Relaxed structures from a DFT study of interstitial Si in Si3N4 (P63/m)

They can include metastable forms, forms that only their symmetry keeps from distorting, and reference structures, such as a clean host or a free molecule. Many lattices were held, and may come from another functional. Learned potentials proposed many of the starting structures, and made any amorphous part.

A supercell with the defect (48 N and 37 Si atoms, charge +1, net moment 1 μB), relaxed in HSE06:
85
Lattice="3.8027 -6.5865 -5.8122 3.8027 6.5865 -5.8122 7.6055 0 5.8122" pbc="T T T"
N 6.221 -1.989 -9.448
N 10.02 -0.204 -9.448
N 6.575 2.193 -9.448
Si 5.394 -1.529 -7.988
Si 10.035 -1.15 -7.988
Si 7.387 2.68 -7.988
Si 7.826 -2.657 -6.541
N 6.231 -1.977 -6.538
N 10.005 -0.201 -6.538
Si 5.194 1.138 -6.542
Si 9.796 1.52 -6.541
N 6.581 2.178 -6.539
Si 15.205 0.004 -5.809
N 5.175 -4.592 -5.107
Si 3.573 -3.848 -5.067
N 3.804 -2.161 -5.079
N 8.616 -2.166 -5.083
N 11.377 -2.211 -5.079
Si 12.955 -1.57 -5.068
Si 5.407 -1.51 -5.083
Si 10.012 -1.149 -5.083
N 5.224 0.208 -5.084
N 12.803 0.191 -5.108
N 8.976 1.959 -5.084
Si 7.397 2.659 -5.083
N 4.843 4.401 -5.106
N 7.633 4.373 -5.079
Si 6.288 5.418 -5.068
Si 6.015 -5.063 -3.631
N 7.602 -4.39 -3.641
N 10.388 -4.425 -3.625
Si 7.814 -2.673 -3.632
N 6.227 -1.977 -3.63
N 2.382 -0.197 -3.624
N 10.007 -0.205 -3.63
Si 5.186 1.156 -3.633
Si 12.786 1.154 -3.631
Si 9.816 1.518 -3.633
N 3.805 2.199 -3.641
N 6.583 2.182 -3.631
N 11.41 2.191 -3.642
Si 4.016 3.909 -3.63
N 10.046 4.622 -3.625
N 5.165 -4.622 -2.188
Si 11.195 -3.909 -2.182
N 3.801 -2.191 -2.171
N 8.628 -2.182 -2.181
N 11.405 -2.199 -2.171
Si 5.394 -1.517 -2.18
Si 2.425 -1.153 -2.181
Si 10.025 -1.156 -2.18
N 5.205 0.206 -2.182
N 12.829 0.197 -2.188
N 8.984 1.977 -2.182
Si 7.397 2.673 -2.18
N 4.823 4.426 -2.187
N 7.609 4.39 -2.171
Si 9.196 5.063 -2.181
Si 8.921 -5.417 -0.745
N 7.577 -4.372 -0.733
N 10.369 -4.404 -0.705
Si 7.814 -2.659 -0.729
N 6.234 -1.959 -0.728
N 2.412 -0.191 -0.705
N 9.987 -0.208 -0.728
Si 5.198 1.149 -0.729
Si 9.804 1.511 -0.729
Si 2.256 1.568 -0.744
N 3.833 2.211 -0.733
N 6.595 2.166 -0.729
N 11.407 2.162 -0.734
Si 11.639 3.849 -0.744
N 10.036 4.592 -0.705
N 8.63 -2.178 0.727
Si 5.414 -1.52 0.729
Si 10.017 -1.137 0.729
N 5.207 0.202 0.726
N 8.98 1.977 0.726
Si 7.385 2.657 0.729
Si 7.824 -2.679 2.177
Si 5.176 1.15 2.176
Si 9.817 1.529 2.176
N 8.635 -2.192 3.636
N 5.191 0.204 3.635
N 8.989 1.989 3.636

A supercell with the defect (48 N and 37 Si atoms, charge +1, net moment 1 μB), relaxed in PBEsol:
85
Lattice="3.8027 -6.5865 -5.8122 3.8027 6.5865 -5.8122 7.6055 0 5.8122" pbc="T T T"
N 6.232 -2 -9.446
N 10.023 -0.189 -9.446
N 6.561 2.189 -9.446
Si 5.401 -1.544 -7.987
Si 10.044 -1.137 -7.987
Si 7.371 2.681 -7.987
Si 7.842 -2.659 -6.542
N 6.24 -1.989 -6.537
N 10.011 -0.187 -6.537
Si 5.184 1.125 -6.542
Si 9.791 1.535 -6.542
N 6.566 2.176 -6.537
Si 15.207 0.003 -5.809
N 5.167 -4.578 -5.108
Si 3.556 -3.849 -5.067
N 3.805 -2.161 -5.077
N 8.629 -2.162 -5.084
N 11.377 -2.21 -5.077
Si 12.964 -1.584 -5.067
Si 5.413 -1.525 -5.082
Si 10.022 -1.135 -5.082
N 5.22 0.195 -5.085
N 12.796 0.177 -5.109
N 8.967 1.969 -5.085
Si 7.38 2.661 -5.082
N 4.859 4.401 -5.107
N 7.632 4.373 -5.077
Si 6.295 5.432 -5.067
Si 6.007 -5.048 -3.632
N 7.602 -4.391 -3.643
N 10.374 -4.429 -3.624
Si 7.83 -2.676 -3.633
N 6.235 -1.99 -3.629
N 2.385 -0.183 -3.624
N 10.013 -0.191 -3.629
Si 5.176 1.143 -3.633
Si 12.777 1.14 -3.632
Si 9.811 1.533 -3.633
N 3.805 2.199 -3.643
N 6.568 2.181 -3.629
N 11.41 2.192 -3.643
Si 4.033 3.908 -3.631
N 10.056 4.611 -3.624
N 5.155 -4.611 -2.188
Si 11.179 -3.908 -2.181
N 3.801 -2.192 -2.169
N 8.643 -2.181 -2.183
N 11.406 -2.199 -2.169
Si 5.4 -1.533 -2.179
Si 2.434 -1.14 -2.18
Si 10.035 -1.143 -2.179
N 5.198 0.191 -2.184
N 12.826 0.183 -2.189
N 8.976 1.99 -2.183
Si 7.381 2.676 -2.179
N 4.837 4.43 -2.188
N 7.609 4.391 -2.169
Si 9.203 5.048 -2.18
Si 8.914 -5.432 -0.747
N 7.578 -4.372 -0.735
N 10.353 -4.404 -0.704
Si 7.83 -2.661 -0.73
N 6.244 -1.969 -0.728
N 2.418 -0.177 -0.704
N 9.99 -0.194 -0.728
Si 5.189 1.135 -0.731
Si 9.798 1.526 -0.73
Si 2.247 1.583 -0.745
N 3.833 2.21 -0.735
N 6.581 2.163 -0.728
N 11.406 2.162 -0.735
Si 11.655 3.85 -0.745
N 10.044 4.578 -0.704
N 8.645 -2.176 0.725
Si 5.42 -1.535 0.73
Si 10.026 -1.124 0.73
N 5.2 0.188 0.724
N 8.971 1.99 0.725
Si 7.369 2.659 0.73
Si 7.84 -2.681 2.175
Si 5.166 1.137 2.174
Si 9.81 1.544 2.175
N 8.649 -2.188 3.634
N 5.187 0.189 3.633
N 8.979 2 3.634

A supercell with the defect (48 N and 37 Si atoms, charge +1, net moment 1 μB), relaxed in RPBE:
85
Lattice="3.8027 -6.5865 -5.8122 3.8027 6.5865 -5.8122 7.6055 0 5.8122" pbc="T T T"
N 6.232 -1.997 -9.446
N 10.02 -0.191 -9.446
N 6.564 2.188 -9.447
Si 5.401 -1.54 -7.988
Si 10.041 -1.138 -7.987
Si 7.374 2.679 -7.987
Si 7.839 -2.657 -6.542
N 6.24 -1.983 -6.537
N 10.006 -0.19 -6.537
Si 5.188 1.126 -6.543
Si 9.79 1.531 -6.542
N 6.571 2.173 -6.538
Si 15.207 0.003 -5.809
N 5.171 -4.575 -5.107
Si 3.559 -3.849 -5.067
N 3.804 -2.16 -5.077
N 8.624 -2.159 -5.084
N 11.377 -2.211 -5.077
Si 12.963 -1.581 -5.067
Si 5.413 -1.522 -5.082
Si 10.019 -1.137 -5.082
N 5.225 0.197 -5.085
N 12.791 0.179 -5.108
N 8.966 1.964 -5.085
Si 7.383 2.66 -5.082
N 4.86 4.396 -5.106
N 7.634 4.372 -5.077
Si 6.294 5.43 -5.067
Si 6.009 -5.05 -3.631
N 7.603 -4.39 -3.642
N 10.379 -4.432 -3.624
Si 7.827 -2.673 -3.633
N 6.236 -1.984 -3.629
N 2.38 -0.186 -3.623
N 10.008 -0.194 -3.629
Si 5.179 1.144 -3.633
Si 12.779 1.143 -3.631
Si 9.81 1.529 -3.633
N 3.805 2.197 -3.642
N 6.572 2.178 -3.629
N 11.409 2.192 -3.643
Si 4.03 3.908 -3.631
N 10.057 4.617 -3.624
N 5.154 -4.617 -2.189
Si 11.182 -3.908 -2.181
N 3.802 -2.192 -2.17
N 8.639 -2.177 -2.183
N 11.406 -2.197 -2.17
Si 5.401 -1.529 -2.179
Si 2.432 -1.143 -2.181
Si 10.031 -1.144 -2.179
N 5.203 0.194 -2.184
N 12.831 0.186 -2.189
N 8.975 1.985 -2.183
Si 7.384 2.674 -2.179
N 4.832 4.433 -2.188
N 7.608 4.39 -2.17
Si 9.202 5.05 -2.181
Si 8.916 -5.43 -0.746
N 7.577 -4.372 -0.735
N 10.352 -4.398 -0.705
Si 7.827 -2.659 -0.73
N 6.244 -1.963 -0.728
N 2.424 -0.179 -0.705
N 9.985 -0.196 -0.727
Si 5.191 1.137 -0.73
Si 9.798 1.522 -0.73
Si 2.248 1.58 -0.745
N 3.834 2.211 -0.735
N 6.586 2.16 -0.728
N 11.407 2.161 -0.735
Si 11.652 3.85 -0.745
N 10.04 4.575 -0.705
N 8.64 -2.173 0.725
Si 5.421 -1.531 0.73
Si 10.023 -1.126 0.73
N 5.206 0.191 0.725
N 8.971 1.984 0.725
Si 7.372 2.657 0.73
Si 7.837 -2.679 2.176
Si 5.17 1.139 2.175
Si 9.81 1.54 2.175
N 8.646 -2.187 3.635
N 5.19 0.191 3.634
N 8.979 1.996 3.634

A supercell with the defect (48 N and 37 Si atoms, charge +1, net moment 1 μB), relaxed in r2SCAN:
85
Lattice="3.8027 -6.5865 -5.8122 3.8027 6.5865 -5.8122 7.6055 0 5.8122" pbc="T T T"
N 6.221 -1.99 -9.448
N 10.02 -0.204 -9.448
N 6.574 2.194 -9.448
Si 5.395 -1.527 -7.989
Si 10.033 -1.15 -7.989
Si 7.388 2.678 -7.988
Si 7.825 -2.656 -6.542
N 6.231 -1.974 -6.538
N 10.003 -0.202 -6.538
Si 5.195 1.138 -6.542
Si 9.795 1.518 -6.542
N 6.582 2.178 -6.538
Si 15.205 0.004 -5.809
N 5.179 -4.585 -5.108
Si 3.574 -3.846 -5.067
N 3.804 -2.16 -5.079
N 8.615 -2.166 -5.084
N 11.377 -2.212 -5.079
Si 12.953 -1.57 -5.068
Si 5.407 -1.508 -5.083
Si 10.011 -1.149 -5.083
N 5.225 0.209 -5.085
N 12.793 0.191 -5.108
N 8.976 1.958 -5.084
Si 7.398 2.659 -5.083
N 4.848 4.393 -5.107
N 7.635 4.372 -5.079
Si 6.289 5.416 -5.068
Si 6.016 -5.063 -3.631
N 7.603 -4.39 -3.64
N 10.389 -4.426 -3.623
Si 7.813 -2.672 -3.632
N 6.227 -1.976 -3.63
N 2.381 -0.198 -3.624
N 10.007 -0.206 -3.63
Si 5.187 1.156 -3.633
Si 12.785 1.156 -3.631
Si 9.816 1.517 -3.633
N 3.805 2.197 -3.64
N 6.583 2.182 -3.63
N 11.409 2.193 -3.641
Si 4.015 3.908 -3.631
N 10.047 4.624 -3.623
N 5.164 -4.624 -2.189
Si 11.196 -3.908 -2.181
N 3.802 -2.193 -2.172
N 8.628 -2.182 -2.182
N 11.406 -2.197 -2.172
Si 5.395 -1.516 -2.179
Si 2.426 -1.155 -2.181
Si 10.024 -1.156 -2.179
N 5.205 0.206 -2.183
N 12.83 0.198 -2.189
N 8.984 1.976 -2.183
Si 7.397 2.672 -2.18
N 4.822 4.426 -2.189
N 7.608 4.39 -2.172
Si 9.194 5.063 -2.181
Si 8.921 -5.415 -0.746
N 7.576 -4.372 -0.733
N 10.364 -4.395 -0.704
Si 7.813 -2.658 -0.729
N 6.235 -1.957 -0.728
N 2.423 -0.191 -0.705
N 9.986 -0.208 -0.728
Si 5.199 1.149 -0.73
Si 9.804 1.509 -0.73
Si 2.257 1.568 -0.745
N 3.834 2.212 -0.733
N 6.595 2.166 -0.728
N 11.406 2.161 -0.734
Si 11.638 3.848 -0.744
N 10.032 4.585 -0.705
N 8.629 -2.177 0.726
Si 5.415 -1.518 0.73
Si 10.015 -1.137 0.73
N 5.208 0.203 0.726
N 8.979 1.975 0.726
Si 7.385 2.656 0.729
Si 7.823 -2.677 2.177
Si 5.178 1.15 2.176
Si 9.816 1.527 2.176
N 8.636 -2.193 3.636
N 5.19 0.204 3.635
N 8.99 1.989 3.636
